Relaxed surfaces of Ca2Ba2Ti2O9 (Pc)

Miller indices refer to the conventional cell with roughly a = 13.6 Å, b = 5.5 Å, c = 5.5 Å, beta = 90.3°. A slab's termination, or an adsorbate's site, needn't be the most stable one. Unless it was free, the lattice is the bulk crystal's, which may come from another functional.

A (100) slab (4 Ba, 4 Ca, 18 O and 4 Ti atoms), relaxed in r2SCAN with the first 12 atoms held:
30
Lattice="5.473 0 0 0 5.487 0 0 0 27.0358" pbc="T T F"
Ca 1.47 2.506 11.635
Ca 4.003 5.249 11.635
O 5.262 1.162 12.989
O 0.212 3.905 12.989
Ti 4.115 2.662 13.257
Ti 1.358 5.405 13.257
O 2.534 1.593 13.51
O 2.939 4.336 13.51
O 4.456 2.659 15.131
O 1.017 5.402 15.131
Ca 4.101 0.161 15.242
Ca 1.372 2.904 15.242
O 1.327 2.703 7.946
O 4.146 5.447 7.946
Ba 4.075 2.707 8.733
Ba 1.398 5.45 8.733
O 1.267 2.722 9.422
O 4.206 5.466 9.422
O 1.698 0.11 11.383
O 3.775 2.854 11.383
O 2.575 1.52 16.874
O 2.898 4.264 16.874
Ti 1.347 0.038 17.058
Ti 4.126 2.781 17.058
O 5.307 1.193 17.19
O 0.166 3.937 17.19
O 3.991 2.738 19.026
O 1.482 5.482 19.026
Ba 1.36 2.714 19.081
Ba 4.113 5.458 19.081

A (001) slab (8 Ba, 8 Ca, 36 O and 8 Ti atoms), relaxed in r2SCAN with the first 26 atoms held:
60
Lattice="5.473 0 0 0 13.8597 0 0 0 26.4893" pbc="T T F"
Ca 4.003 3.583 11.664
O 1.017 0.086 11.808
Ti 1.358 1.961 11.816
O 4.221 5.85 11.889
Ba 1.416 6.446 11.872
O 4.156 7.317 11.864
Ba 4.128 9.941 11.868
O 1.49 10.049 11.88
Ti 1.355 11.967 11.934
O 1.703 3.9 12.022
Ca 4.101 13.834 12.053
O 5.262 2.225 13.06
O 5.329 11.89 13.102
O 2.596 12.222 13.387
O 2.534 1.703 13.49
Ca 1.47 3.575 14.408
O 4.456 0.078 14.551
Ti 4.115 1.953 14.559
O 1.252 5.843 14.632
Ba 4.057 6.438 14.616
O 1.317 7.31 14.608
Ba 1.345 9.934 14.612
O 3.983 10.042 14.623
Ti 4.118 11.96 14.678
O 3.77 3.892 14.766
Ca 1.372 13.827 14.797
O 2.425 1.858 8.182
O 2.457 12.208 8.157
O 4.558 0.125 8.84
Ba 1.344 10.025 8.999
Ti 3.906 1.856 9.133
O 4.091 10.196 9.068
Ca 1.539 3.674 9.158
O 1.328 5.877 9.231
Ba 4.11 6.458 9.196
Ti 3.909 12.058 9.171
O 3.93 3.872 9.265
O 1.342 7.344 9.297
Ca 1.307 13.852 9.341
O 0.305 2.189 10.264
O 0.278 11.951 10.278
O 3.025 1.671 10.767
O 2.997 12.27 10.754
O 0.291 2.087 15.721
O 0.242 11.989 15.817
O 2.968 12.152 16.135
O 2.979 1.753 16.157
Ca 3.937 3.57 17.107
O 4.182 5.837 17.228
O 4.112 7.308 17.188
Ca 3.934 0.063 17.373
Ti 1.131 1.978 17.364
Ba 1.403 6.282 17.389
Ba 4.041 9.959 17.472
Ti 1.073 12.053 17.475
O 1.694 3.772 17.556
O 1.498 10.262 17.626
O 1.599 0.08 17.669
O 5.077 1.963 18.263
O 5.038 12.126 18.394
